Relaxed structures from a DFT study of S on Rh's site at the 1/2⟨110⟩ 60° dislocation in Rh (Fm-3m)

They can include metastable forms and reference structures, such as a clean host or a free molecule. Learned potentials proposed many of the starting structures, and made any amorphous part.

The defect in the dipole's cell (Rh629S), relaxed in PBEsol with the first 417 atoms held:
630
Lattice="40.6923 0 -0.6684 1.2043 26.2167 0.6924 0 0 8.0214" pbc="T T T"
Rh 19.523 1.009 -0.283
Rh 24.29 0.858 -0.246
Rh 25.884 3.016 -0.175
Rh 21.156 3.115 -0.21
Rh 22.783 5.244 -0.15
Rh 38.204 7.618 -0.202
Rh 35.337 3.162 -0.056
Rh 27.461 5.187 -0.125
Rh 32.133 5.243 -0.098
Rh 36.815 5.379 -0.078
Rh 24.398 7.395 -0.107
Rh 29.011 7.377 -0.102
Rh 19.806 7.525 -0.113
Rh 33.62 7.463 -0.122
Rh 25.966 9.565 -0.075
Rh 21.406 9.667 -0.066
Rh 40.088 3.338 0.003
Rh 22.964 11.813 -0.026
Rh 23.121 18.385 0.141
Rh 2.021 7.829 0.24
Rh 22.22 22.829 0.285
Rh 23.88 24.935 0.37
Rh 0.868 5.543 0.703
Rh 2.701 1.299 0.774
Rh 7.524 1.367 0.937
Rh 4.237 3.482 0.891
Rh 17.13 1.117 1.041
Rh 12.33 1.321 1.006
Rh 9.119 3.534 1.036
Rh 40.47 7.722 1.049
Rh 21.91 0.917 1.071
Rh 23.523 3.05 1.142
Rh 18.78 3.206 1.115
Rh 13.991 3.427 1.091
Rh 5.761 5.64 1.101
Rh 28.246 3.013 1.191
Rh 25.124 5.201 1.198
Rh 29.797 5.202 1.227
Rh 20.435 5.313 1.179
Rh 34.471 5.305 1.249
Rh 15.682 5.508 1.171
Rh 10.679 5.668 1.161
Rh 22.096 7.448 1.227
Rh 26.704 7.371 1.234
Rh 31.317 7.41 1.23
Rh 35.918 7.533 1.186
Rh 17.535 7.624 1.223
Rh 13.092 7.872 1.235
Rh 37.709 3.246 1.306
Rh 39.172 5.462 1.281
Rh 8.712 7.89 1.279
Rh 23.683 9.601 1.267
Rh 28.251 9.561 1.252
Rh 19.139 9.757 1.275
Rh 14.644 9.988 1.295
Rh 10.167 10.113 1.344
Rh 25.233 11.763 1.299
Rh 20.701 11.896 1.32
Rh 16.198 12.118 1.341
Rh 4.257 7.856 1.431
Rh 5.706 10.07 1.444
Rh 7.198 12.293 1.428
Rh 11.697 12.292 1.371
Rh 22.263 14.033 1.359
Rh 17.765 14.255 1.383
Rh 13.247 14.443 1.402
Rh 8.709 14.504 1.432
Rh 19.325 16.389 1.43
Rh 14.805 16.59 1.442
Rh 2.382 25.305 1.436
Rh 2.685 12.212 1.54
Rh 4.172 14.444 1.496
Rh 5.676 16.668 1.478
Rh 10.244 16.691 1.451
Rh 20.916 18.511 1.486
Rh 16.405 18.732 1.489
Rh 7.199 18.879 1.478
Rh 11.812 18.861 1.483
Rh 22.987 20.644 1.546
Rh 18.137 20.854 1.539
Rh 4.077 21.012 1.474
Rh 13.427 21.012 1.526
Rh 8.749 21.069 1.501
Rh 5.6 23.218 1.488
Rh 7.151 25.407 1.544
Rh 1.209 9.975 1.613
Rh 19.818 22.943 1.608
Rh 15.054 23.141 1.586
Rh 10.326 23.24 1.551
Rh 11.919 25.398 1.622
Rh 21.478 25.03 1.687
Rh 16.687 25.248 1.658
Rh 0.304 1.219 2.051
Rh 1.797 3.434 2.077
Rh 5.11 1.342 2.204
Rh 9.931 1.367 2.315
Rh 6.673 3.512 2.323
Rh 3.327 5.594 2.303
Rh 24.29 0.858 2.428
Rh 19.523 1.009 2.391
Rh 14.732 1.227 2.363
Rh 16.392 3.313 2.441
Rh 11.568 3.517 2.406
Rh 25.884 3.016 2.499
Rh 21.156 3.115 2.464
Rh 22.783 5.244 2.524
Rh 27.461 5.187 2.549
Rh 18.073 5.403 2.511
Rh 13.223 5.612 2.504
Rh 8.193 5.663 2.482
Rh 38.204 7.618 2.472
Rh 35.337 3.162 2.617
Rh 32.133 5.243 2.576
Rh 36.815 5.379 2.596
Rh 24.398 7.395 2.567
Rh 29.011 7.377 2.572
Rh 19.806 7.525 2.561
Rh 33.62 7.463 2.552
Rh 15.296 7.746 2.563
Rh 10.905 7.923 2.589
Rh 25.966 9.565 2.599
Rh 21.406 9.667 2.608
Rh 16.886 9.868 2.619
Rh 22.964 11.813 2.648
Rh 40.088 3.338 2.677
Rh 6.492 7.859 2.666
Rh 7.936 10.096 2.723
Rh 12.404 10.082 2.652
Rh 18.446 12.002 2.666
Rh 13.949 12.223 2.691
Rh 9.446 12.31 2.731
Rh 20.013 14.139 2.709
Rh 15.511 14.36 2.73
Rh 4.946 12.263 2.812
Rh 6.442 14.485 2.795
Rh 10.978 14.492 2.751
Rh 21.568 16.268 2.755
Rh 17.072 16.499 2.775
Rh 7.96 16.694 2.798
Rh 12.528 16.655 2.783
Rh 23.121 18.385 2.815
Rh 18.676 18.633 2.826
Rh 4.893 18.845 2.82
Rh 14.114 18.809 2.823
Rh 9.506 18.885 2.816
Rh 6.413 21.054 2.822
Rh 3.238 23.165 2.794
Rh 4.764 25.371 2.82
Rh 2.021 7.829 2.913
Rh 3.464 10.04 2.855
Rh 20.527 20.749 2.879
Rh 15.775 20.943 2.871
Rh 11.086 21.055 2.852
Rh 17.43 23.051 2.935
Rh 7.963 23.243 2.859
Rh 12.687 23.206 2.908
Rh 9.538 25.418 2.928
Rh 22.22 22.829 2.959
Rh 23.88 24.935 3.044
Rh 19.08 25.14 3.009
Rh 14.3 25.339 2.979
Rh 2.701 1.299 3.447
Rh 0.868 5.543 3.376
Rh 7.524 1.367 3.611
Rh 4.237 3.482 3.565
Rh 21.91 0.917 3.744
Rh 17.13 1.117 3.714
Rh 12.33 1.321 3.679
Rh 9.119 3.534 3.71
Rh 40.47 7.722 3.722
Rh 23.523 3.05 3.816
Rh 18.78 3.206 3.788
Rh 13.991 3.427 3.765
Rh 15.682 5.508 3.845
Rh 5.761 5.64 3.775
Rh 10.679 5.668 3.835
Rh 28.247 3.013 3.864
Rh 25.124 5.201 3.871
Rh 29.797 5.202 3.901
Rh 20.435 5.313 3.852
Rh 34.471 5.305 3.923
Rh 22.096 7.448 3.901
Rh 26.704 7.371 3.908
Rh 31.317 7.41 3.904
Rh 35.918 7.533 3.86
Rh 17.535 7.624 3.897
Rh 13.092 7.872 3.909
Rh 23.683 9.601 3.941
Rh 28.251 9.561 3.926
Rh 19.139 9.757 3.949
Rh 37.709 3.246 3.98
Rh 39.172 5.462 3.955
Rh 8.712 7.89 3.953
Rh 14.644 9.988 3.969
Rh 10.167 10.113 4.018
Rh 25.233 11.763 3.972
Rh 20.7 11.896 3.994
Rh 16.198 12.118 4.015
Rh 11.697 12.292 4.044
Rh 22.263 14.033 4.033
Rh 4.257 7.856 4.105
Rh 5.706 10.07 4.117
Rh 7.198 12.293 4.102
Rh 17.765 14.255 4.057
Rh 13.247 14.443 4.076
Rh 8.709 14.504 4.106
Rh 19.325 16.389 4.104
Rh 14.805 16.59 4.116
Rh 10.244 16.691 4.125
Rh 4.077 21.012 4.148
Rh 2.382 25.305 4.11
Rh 2.685 12.212 4.213
Rh 4.172 14.444 4.17
Rh 5.676 16.668 4.152
Rh 20.916 18.511 4.16
Rh 16.405 18.732 4.162
Rh 7.199 18.879 4.152
Rh 11.812 18.861 4.156
Rh 22.987 20.644 4.22
Rh 18.137 20.854 4.213
Rh 13.427 21.012 4.2
Rh 8.749 21.069 4.175
Rh 5.6 23.218 4.161
Rh 10.326 23.24 4.225
Rh 7.151 25.407 4.217
Rh 1.209 9.975 4.286
Rh 19.818 22.943 4.282
Rh 15.054 23.141 4.26
Rh 16.687 25.248 4.332
Rh 11.919 25.398 4.295
Rh 21.478 25.03 4.36
Rh 0.304 1.219 4.725
Rh 1.797 3.434 4.751
Rh 5.11 1.342 4.877
Rh 14.732 1.227 5.036
Rh 9.931 1.367 4.989
Rh 6.672 3.512 4.996
Rh 3.327 5.594 4.977
Rh 24.29 0.858 5.102
Rh 19.523 1.009 5.065
Rh 21.156 3.115 5.138
Rh 16.392 3.313 5.115
Rh 11.568 3.517 5.079
Rh 38.204 7.618 5.146
Rh 25.884 3.016 5.173
Rh 22.783 5.244 5.198
Rh 27.461 5.187 5.223
Rh 32.133 5.243 5.25
Rh 18.073 5.403 5.184
Rh 13.223 5.612 5.177
Rh 8.193 5.663 5.156
Rh 24.398 7.395 5.241
Rh 29.011 7.377 5.246
Rh 19.806 7.525 5.234
Rh 33.62 7.463 5.226
Rh 15.296 7.746 5.237
Rh 35.337 3.162 5.291
Rh 40.088 3.338 5.35
Rh 36.815 5.379 5.27
Rh 6.492 7.859 5.34
Rh 10.905 7.923 5.263
Rh 25.966 9.565 5.272
Rh 21.406 9.667 5.282
Rh 16.886 9.868 5.293
Rh 12.404 10.082 5.325
Rh 22.964 11.813 5.321
Rh 18.446 12.002 5.34
Rh 7.936 10.096 5.397
Rh 13.949 12.223 5.365
Rh 9.446 12.31 5.404
Rh 20.013 14.139 5.382
Rh 15.511 14.36 5.403
Rh 10.978 14.492 5.425
Rh 21.568 16.268 5.429
Rh 17.072 16.499 5.448
Rh 3.464 10.04 5.529
Rh 4.946 12.263 5.486
Rh 6.442 14.485 5.469
Rh 7.96 16.694 5.472
Rh 12.528 16.655 5.456
Rh 23.121 18.385 5.488
Rh 18.676 18.633 5.5
Rh 4.893 18.845 5.494
Rh 14.114 18.809 5.497
Rh 9.506 18.885 5.49
Rh 15.775 20.943 5.544
Rh 6.413 21.054 5.496
Rh 11.086 21.055 5.526
Rh 3.238 23.165 5.468
Rh 7.963 23.243 5.533
Rh 4.764 25.371 5.494
Rh 2.021 7.829 5.587
Rh 20.527 20.749 5.552
Rh 22.22 22.829 5.633
Rh 17.43 23.051 5.608
Rh 12.687 23.206 5.582
Rh 9.538 25.418 5.602
Rh 23.88 24.935 5.718
Rh 19.08 25.14 5.682
Rh 14.3 25.339 5.653
Rh 0.868 5.543 6.05
Rh 2.701 1.299 6.121
Rh 4.237 3.482 6.239
Rh 7.524 1.367 6.284
Rh 21.91 0.917 6.418
Rh 17.13 1.117 6.388
Rh 12.33 1.321 6.353
Rh 13.991 3.427 6.438
Rh 9.119 3.534 6.383
Rh 5.761 5.64 6.449
Rh 40.47 7.722 6.396
Rh 23.523 3.05 6.489
Rh 28.247 3.013 6.538
Rh 18.78 3.206 6.462
Rh 25.124 5.201 6.545
Rh 20.435 5.313 6.526
Rh 15.682 5.508 6.518
Rh 10.679 5.668 6.509
Rh 35.918 7.533 6.533
Rh 29.797 5.202 6.575
Rh 34.471 5.305 6.596
Rh 39.172 5.462 6.629
Rh 22.096 7.448 6.574
Rh 26.704 7.371 6.581
Rh 31.317 7.41 6.577
Rh 17.535 7.624 6.571
Rh 8.712 7.89 6.627
Rh 13.092 7.872 6.583
Rh 23.683 9.601 6.614
Rh 28.251 9.561 6.599
Rh 19.139 9.757 6.622
Rh 14.644 9.988 6.643
Rh 25.233 11.763 6.646
Rh 37.709 3.246 6.654
Rh 10.167 10.113 6.691
Rh 20.701 11.896 6.667
Rh 16.198 12.118 6.689
Rh 11.697 12.292 6.718
Rh 22.263 14.033 6.706
Rh 17.765 14.255 6.731
Rh 4.257 7.856 6.778
Rh 5.706 10.071 6.791
Rh 7.198 12.293 6.775
Rh 4.172 14.444 6.843
Rh 13.247 14.443 6.75
Rh 8.709 14.504 6.78
Rh 19.325 16.389 6.778
Rh 14.805 16.59 6.79
Rh 5.676 16.668 6.826
Rh 10.244 16.691 6.799
Rh 20.916 18.511 6.834
Rh 16.405 18.732 6.836
Rh 7.199 18.879 6.826
Rh 11.812 18.861 6.83
Rh 4.077 21.012 6.821
Rh 8.749 21.069 6.848
Rh 5.6 23.218 6.835
Rh 2.382 25.305 6.784
Rh 2.685 12.212 6.887
Rh 22.987 20.644 6.893
Rh 18.137 20.854 6.886
Rh 13.427 21.012 6.874
Rh 15.054 23.141 6.934
Rh 10.326 23.24 6.898
Rh 7.151 25.407 6.891
Rh 1.209 9.975 6.96
Rh 19.818 22.943 6.956
Rh 21.478 25.03 7.035
Rh 16.687 25.248 7.006
Rh 11.919 25.398 6.969
Rh 0.304 1.219 7.398
Rh 1.797 3.434 7.424
Rh 5.11 1.342 7.551
Rh 14.732 1.227 7.71
Rh 9.931 1.367 7.662
Rh 6.672 3.512 7.67
Rh 3.327 5.594 7.651
Rh 16.392 3.313 7.788
Rh 11.568 3.517 7.753
Rh 8.193 5.663 7.829
Rh 18.073 5.403 7.858
Rh 13.223 5.612 7.851
Rh 15.296 7.746 7.911
Rh 10.905 7.924 7.936
Rh 6.492 7.859 8.014
Rh 16.886 9.868 7.967
Rh 12.404 10.082 7.999
Rh 18.446 12.002 8.014
Rh 13.949 12.223 8.038
Rh 7.936 10.096 8.07
Rh 9.446 12.31 8.078
Rh 20.013 14.139 8.057
Rh 15.511 14.36 8.078
Rh 6.442 14.485 8.143
Rh 10.978 14.492 8.1
Rh 21.568 16.268 8.102
Rh 17.072 16.499 8.123
Rh 7.96 16.694 8.146
Rh 12.528 16.655 8.131
Rh 3.238 23.165 8.142
Rh 3.464 10.04 8.202
Rh 4.946 12.263 8.16
Rh 18.676 18.633 8.174
Rh 4.893 18.845 8.168
Rh 14.114 18.809 8.171
Rh 9.506 18.885 8.164
Rh 20.527 20.749 8.227
Rh 15.775 20.943 8.219
Rh 6.413 21.054 8.171
Rh 11.086 21.055 8.2
Rh 7.963 23.243 8.207
Rh 4.764 25.371 8.168
Rh 17.43 23.051 8.283
Rh 12.687 23.206 8.256
Rh 14.3 25.339 8.327
Rh 9.538 25.418 8.276
Rh 19.08 25.14 8.357
Rh 39.641 9.877 -0.301
Rh 29.055 0.854 -0.174
Rh 35.1 9.696 -0.169
Rh 36.582 11.941 -0.234
Rh 33.533 14.033 -0.155
Rh 33.827 0.945 -0.062
Rh 30.611 3.038 -0.114
Rh 30.534 9.587 -0.099
Rh 27.505 11.755 -0.052
Rh 32.04 11.807 -0.114
Rh 38.594 1.119 0.006
Rh 24.517 13.966 0.009
Rh 29.022 13.969 -0.042
Rh 26.052 16.144 0.043
Rh 30.533 16.201 -0.035
Rh 27.511 18.365 0.116
Rh 32.141 18.408 0.091
Rh 25.525 20.588 0.22
Rh 30.423 20.619 0.27
Rh 27.082 22.725 0.341
Rh 31.953 22.798 0.449
Rh 28.678 24.896 0.434
Rh 33.504 24.952 0.595
Rh 35.291 20.619 0.677
Rh 36.792 22.894 0.703
Rh 38.29 25.121 0.697
Rh 40.086 20.874 0.778
Rh 41.563 23.091 0.762
Rh 40.327 14.306 0.936
Rh 38.696 18.636 0.887
Rh 38.847 12.04 1.027
Rh 37.265 16.367 0.984
Rh 26.669 0.841 1.119
Rh 37.375 9.777 1.109
Rh 35.798 14.106 1.092
Rh 31.445 0.884 1.226
Rh 32.818 9.631 1.21
Rh 34.311 11.864 1.173
Rh 32.771 16.165 1.223
Rh 36.206 1.029 1.309
Rh 32.973 3.089 1.254
Rh 29.774 11.778 1.261
Rh 26.769 13.947 1.326
Rh 31.271 13.985 1.251
Rh 28.285 16.162 1.342
Rh 23.811 16.175 1.403
Rh 29.73 18.397 1.419
Rh 1.112 16.556 1.54
Rh 25.312 18.332 1.471
Rh 2.588 18.792 1.492
S 34.043 18.82 1.498
Rh 27.999 20.594 1.577
Rh 24.638 22.74 1.645
Rh 32.746 20.68 1.715
Rh 29.522 22.754 1.718
Rh 26.275 24.891 1.734
Rh 31.09 24.922 1.83
Rh 34.393 22.809 1.968
Rh 35.897 25.023 1.995
Rh 37.737 20.786 2.096
Rh 39.189 23.005 2.069
Rh 40.688 25.219 2.068
Rh 36.339 18.523 2.195
Rh 40.984 18.721 2.182
Rh 41.112 12.136 2.284
Rh 38.061 14.208 2.344
Rh 39.529 16.475 2.258
Rh 39.641 9.876 2.372
Rh 36.583 11.938 2.439
Rh 35.005 16.226 2.425
Rh 29.054 0.853 2.499
Rh 35.1 9.694 2.505
Rh 33.533 14.02 2.525
Rh 33.826 0.945 2.611
Rh 30.611 3.037 2.561
Rh 30.533 9.585 2.574
Rh 27.503 11.75 2.62
Rh 32.039 11.8 2.563
Rh 29.017 13.964 2.633
Rh 30.508 16.182 2.63
Rh 38.6 1.124 2.679
Rh 24.516 13.965 2.682
Rh 26.051 16.142 2.717
Rh 3.393 16.621 2.839
Rh 27.507 18.362 2.79
Rh 31.883 18.401 2.751
Rh 1.738 20.95 2.798
Rh 1.902 14.385 2.881
Rh 25.517 20.589 2.895
Rh 30.394 20.628 2.957
Rh 27.08 22.725 3.015
Rh 31.941 22.797 3.145
Rh 28.677 24.894 3.107
Rh 33.502 24.949 3.272
Rh 35.399 20.712 3.398
Rh 36.813 22.917 3.371
Rh 41.565 23.092 3.435
Rh 38.301 25.13 3.371
Rh 38.663 18.64 3.534
Rh 40.084 20.875 3.45
Rh 40.327 14.305 3.608
Rh 38.849 12.037 3.699
Rh 37.258 16.381 3.655
Rh 26.669 0.842 3.793
Rh 37.374 9.779 3.785
Rh 34.309 11.855 3.848
Rh 35.799 14.102 3.772
Rh 34.183 18.414 3.785
Rh 31.445 0.882 3.9
Rh 32.973 3.088 3.928
Rh 32.818 9.63 3.885
Rh 29.769 11.77 3.935
Rh 31.269 13.987 3.924
Rh 32.756 16.194 3.886
Rh 36.209 1.031 3.983
Rh 26.769 13.946 4
Rh 28.282 16.16 4.021
Rh 23.813 16.175 4.078
Rh 25.319 18.332 4.148
Rh 29.703 18.413 4.123
Rh 1.113 16.556 4.213
Rh 2.589 18.792 4.165
Rh 27.986 20.595 4.254
Rh 24.637 22.74 4.319
Rh 32.857 20.669 4.385
Rh 29.511 22.751 4.398
Rh 26.276 24.89 4.409
Rh 31.084 24.922 4.507
Rh 34.403 22.81 4.639
Rh 39.193 23.009 4.745
Rh 35.902 25.03 4.67
Rh 40.69 25.221 4.742
Rh 40.965 18.721 4.85
Rh 37.741 20.79 4.773
Rh 39.531 16.469 4.924
Rh 39.642 9.875 5.046
Rh 41.113 12.136 4.958
Rh 38.067 14.207 5.013
Rh 36.433 18.531 4.962
Rh 36.578 11.957 5.114
Rh 35.013 16.268 5.11
Rh 29.054 0.854 5.173
Rh 30.61 3.038 5.234
Rh 30.534 9.586 5.248
Rh 35.101 9.694 5.179
Rh 32.039 11.808 5.236
Rh 33.531 14.034 5.196
Rh 33.827 0.946 5.285
Rh 27.503 11.753 5.295
Rh 29.021 13.967 5.307
Rh 30.522 16.194 5.305
Rh 38.598 1.123 5.353
Rh 24.517 13.966 5.357
Rh 26.054 16.145 5.395
Rh 31.967 18.427 5.366
Rh 3.393 16.621 5.513
Rh 27.519 18.365 5.483
Rh 1.734 20.949 5.47
Rh 1.902 14.384 5.555
Rh 25.514 20.589 5.57
Rh 30.427 20.623 5.625
Rh 27.078 22.723 5.69
Rh 31.949 22.786 5.805
Rh 28.676 24.894 5.783
Rh 33.506 24.95 5.946
Rh 35.347 20.704 6.019
Rh 38.298 25.128 6.045
Rh 40.087 20.877 6.128
Rh 36.812 22.912 6.052
Rh 41.564 23.091 6.11
Rh 38.709 18.635 6.219
Rh 40.327 14.305 6.283
Rh 37.275 16.362 6.323
Rh 38.848 12.04 6.373
Rh 35.8 14.104 6.441
Rh 26.669 0.842 6.467
Rh 37.375 9.778 6.455
Rh 34.31 11.863 6.522
Rh 34.235 18.407 6.473
Rh 31.446 0.884 6.574
Rh 32.973 3.089 6.602
Rh 32.818 9.632 6.558
Rh 29.77 11.772 6.607
Rh 31.272 13.996 6.598
Rh 32.769 16.224 6.573
Rh 36.208 1.029 6.657
Rh 26.771 13.949 6.674
Rh 28.294 16.166 6.696
Rh 23.811 16.175 6.751
Rh 25.31 18.332 6.82
Rh 29.782 18.408 6.803
Rh 2.584 18.792 6.836
Rh 1.111 16.556 6.886
Rh 28.01 20.596 6.926
Rh 32.854 20.66 7.033
Rh 24.637 22.74 6.994
Rh 29.523 22.753 7.07
Rh 26.275 24.891 7.083
Rh 31.086 24.927 7.174
Rh 34.407 22.804 7.321
Rh 35.898 25.027 7.343
Rh 39.188 23.005 7.419
Rh 40.689 25.22 7.416
Rh 40.984 18.722 7.531
Rh 37.722 20.784 7.45
Rh 41.112 12.137 7.632
Rh 39.532 16.473 7.604
Rh 36.482 18.499 7.586
Rh 38.064 14.204 7.691
Rh 35.019 16.275 7.781
Rh 1.741 20.951 8.145
Rh 1.902 14.385 8.228
Rh 3.392 16.621 8.186
